Relaxed crystal structures

EuTl (Pm-3m), relaxed in r2SCAN:
{"group": "Pm-3m", "cell": {"a": 3.96}, "sites": [["Eu", "1a", 0, 0, 0], ["Tl", "1b", 0.5, 0.5, 0.5]]}

Yb3Tl (Pm-3m), relaxed in r2SCAN:
{"group": "Pm-3m", "cell": {"a": 4.878}, "sites": [["Tl", "1a", 0, 0, 0], ["Yb", "3c", 0, 0.5, 0.5]]}

Ce3Tl (Pm-3m), relaxed in r2SCAN:
{"group": "Pm-3m", "cell": {"a": 4.906}, "sites": [["Tl", "1a", 0, 0, 0], ["Ce", "3c", 0, 0.5, 0.5]]}

Li3Tl (Pm-3m), relaxed in r2SCAN:
{"group": "Pm-3m", "cell": {"a": 4.239}, "sites": [["Tl", "1a", 0, 0, 0], ["Li", "3c", 0, 0.5, 0.5]]}
